Relaxed surfaces of Be4PPd5 (Amm2)

Miller indices refer to the conventional cell with roughly a = 3.9 Å, b = 3.9 Å, c = 31.6 Å. A slab's termination, or an adsorbate's site, needn't be the most stable one. Unless it was free, the lattice is the bulk crystal's, which may come from another functional.

A (001) slab (16 Be, 4 P and 20 Pd atoms), relaxed in RPBE with the first 31 atoms held:
40
Lattice="5.6291 0 0 0.0016 5.6291 0 0 0 30.3045" pbc="T T F"
P 4.223 1.408 5.72
Be 3.085 0.27 7.108
Be 5.359 0.271 7.111
Be 3.086 2.545 7.111
Be 5.36 2.545 7.109
P 1.409 1.407 7.917
P 4.223 4.223 7.917
Pd 0 0 9.648
Pd 2.815 0 9.637
Pd 0.001 2.815 9.637
Pd 2.815 2.815 9.648
Be 4.222 1.407 11.037
Be 1.408 4.222 11.037
Be 1.408 1.407 11.055
Be 4.223 4.222 11.055
Pd 0 0 12.508
Pd 2.815 0 12.499
Pd 0.001 2.815 12.499
Pd 2.815 2.815 12.508
Be 1.408 1.407 14.042
Be 4.222 1.407 14.047
Be 1.408 4.222 14.047
Be 4.223 4.222 14.042
Pd 0 0 15.365
Pd 2.815 0 15.361
Pd 0.001 2.815 15.361
Pd 2.815 2.815 15.365
Pd 1.408 1.407 17.509
Pd 4.222 1.407 17.506
Pd 1.408 4.222 17.506
Pd 4.223 4.222 17.509
Be 0.001 2.814 18.789
Be 0 0.001 18.944
Be 2.815 0 18.885
Be 2.816 2.814 18.944
Pd 1.393 1.422 20.36
Pd 4.24 1.425 20.366
Pd 1.392 4.205 20.365
Pd 4.238 4.208 20.36
P 2.815 0 21.544

A (001) slab with H added as an adsorbate (16 Be, 1 H, 4 P and 20 Pd atoms), relaxed in RPBE with the first 33 atoms held:
41
Lattice="5.6291 0 0 0.0016 5.6291 0 0 0 30.3045" pbc="T T F"
P 2.815 0 6.272
Pd 1.396 1.419 7.459
Pd 4.237 1.422 7.453
Pd 1.394 4.207 7.454
Pd 4.235 4.21 7.459
Be 0 0 8.916
Be 2.815 2.815 8.916
Be 2.815 0 8.961
Be 0.001 2.815 8.961
Pd 1.408 1.407 10.295
Pd 4.222 1.407 10.299
Pd 1.408 4.222 10.299
Pd 4.223 4.222 10.295
Pd 0 0 12.44
Pd 2.815 0 12.443
Pd 0.001 2.815 12.443
Pd 2.815 2.815 12.44
Be 1.408 1.407 13.763
Be 4.222 1.407 13.757
Be 1.408 4.222 13.757
Be 4.223 4.222 13.763
Pd 0 0 15.296
Pd 2.815 0 15.305
Pd 0.001 2.815 15.305
Pd 2.815 2.815 15.296
Be 1.408 1.407 16.75
Be 4.223 4.222 16.75
Be 4.222 1.407 16.767
Be 1.408 4.222 16.767
Pd 0 0 18.157
Pd 2.815 0 18.167
Pd 0.001 2.815 18.167
Pd 2.815 2.815 18.157
P 1.409 1.516 19.734
P 4.222 4.216 19.92
Be 3.17 2.327 20.622
Be 5.276 2.327 20.62
Be 0.19 5.622 20.887
Be 2.632 5.622 20.888
H 1.411 4.943 21.484
P 4.224 1.093 21.978

A (001) slab with H added as an adsorbate (16 Be, 1 H, 4 P and 20 Pd atoms), relaxed in RPBE with the first 33 atoms held:
41
Lattice="5.6291 0 0 0.0016 5.6291 0 0 0 30.3045" pbc="T T F"
P 2.815 0 6.272
Pd 1.396 1.419 7.459
Pd 4.237 1.422 7.453
Pd 1.394 4.207 7.454
Pd 4.235 4.21 7.459
Be 0 0 8.916
Be 2.815 2.815 8.916
Be 2.815 0 8.961
Be 0.001 2.815 8.961
Pd 1.408 1.407 10.295
Pd 4.222 1.407 10.299
Pd 1.408 4.222 10.299
Pd 4.223 4.222 10.295
Pd 0 0 12.44
Pd 2.815 0 12.443
Pd 0.001 2.815 12.443
Pd 2.815 2.815 12.44
Be 1.408 1.407 13.763
Be 4.222 1.407 13.757
Be 1.408 4.222 13.757
Be 4.223 4.222 13.763
Pd 0 0 15.296
Pd 2.815 0 15.305
Pd 0.001 2.815 15.305
Pd 2.815 2.815 15.296
Be 1.408 1.407 16.75
Be 4.223 4.222 16.75
Be 4.222 1.407 16.767
Be 1.408 4.222 16.767
Pd 0 0 18.157
Pd 2.815 0 18.167
Pd 0.001 2.815 18.167
Pd 2.815 2.815 18.157
P 1.416 1.476 19.81
P 4.291 4.23 19.81
Be 5.149 2.334 20.548
Be 5.538 0.146 20.806
Be 2.961 2.723 20.806
Be 2.69 5.503 20.905
H 1.706 4.52 21.389
P 4.056 1.242 21.984

A (001) slab with S added as an adsorbate (16 Be, 4 P, 20 Pd and 1 S atoms), relaxed in RPBE with the first 33 atoms held:
41
Lattice="5.6291 0 0 0.0016 5.6291 0 0 0 30.3045" pbc="T T F"
P 2.815 0 6.272
Pd 1.396 1.419 7.459
Pd 4.237 1.422 7.453
Pd 1.394 4.207 7.454
Pd 4.235 4.21 7.459
Be 0 0 8.916
Be 2.815 2.815 8.916
Be 2.815 0 8.961
Be 0.001 2.815 8.961
Pd 1.408 1.407 10.295
Pd 4.222 1.407 10.299
Pd 1.408 4.222 10.299
Pd 4.223 4.222 10.295
Pd 0 0 12.44
Pd 2.815 0 12.443
Pd 0.001 2.815 12.443
Pd 2.815 2.815 12.44
Be 1.408 1.407 13.763
Be 4.222 1.407 13.757
Be 1.408 4.222 13.757
Be 4.223 4.222 13.763
Pd 0 0 15.296
Pd 2.815 0 15.305
Pd 0.001 2.815 15.305
Pd 2.815 2.815 15.296
Be 1.408 1.407 16.75
Be 4.223 4.222 16.75
Be 4.222 1.407 16.767
Be 1.408 4.222 16.767
Pd 0 0 18.157
Pd 2.815 0 18.167
Pd 0.001 2.815 18.167
Pd 2.815 2.815 18.157
P 1.407 1.408 19.716
P 4.223 4.221 19.716
Be 2.842 0.028 20.905
Be 5.603 0.026 20.9
Be 2.843 2.786 20.9
Be 5.602 2.787 20.905
S 1.409 4.222 21.853
P 4.223 1.406 21.98

A (001) slab (16 Be, 4 P and 20 Pd atoms), relaxed in RPBE with the first 33 atoms held:
40
Lattice="5.6291 0 0 0.0016 5.6291 0 0 0 30.3045" pbc="T T F"
P 2.815 0 6.272
Pd 1.396 1.419 7.459
Pd 4.237 1.422 7.453
Pd 1.394 4.207 7.454
Pd 4.235 4.21 7.459
Be 0 0 8.916
Be 2.815 2.815 8.916
Be 2.815 0 8.961
Be 0.001 2.815 8.961
Pd 1.408 1.407 10.295
Pd 4.222 1.407 10.299
Pd 1.408 4.222 10.299
Pd 4.223 4.222 10.295
Pd 0 0 12.44
Pd 2.815 0 12.443
Pd 0.001 2.815 12.443
Pd 2.815 2.815 12.44
Be 1.408 1.407 13.763
Be 4.222 1.407 13.757
Be 1.408 4.222 13.757
Be 4.223 4.222 13.763
Pd 0 0 15.296
Pd 2.815 0 15.305
Pd 0.001 2.815 15.305
Pd 2.815 2.815 15.296
Be 1.408 1.407 16.75
Be 4.223 4.222 16.75
Be 4.222 1.407 16.767
Be 1.408 4.222 16.767
Pd 0 0 18.157
Pd 2.815 0 18.167
Pd 0.001 2.815 18.167
Pd 2.815 2.815 18.157
P 1.408 1.407 19.889
P 4.222 4.222 19.889
Be 3.084 0.269 20.697
Be 5.359 0.269 20.694
Be 3.085 2.545 20.694
Be 5.36 2.545 20.695
P 4.223 1.408 22.083
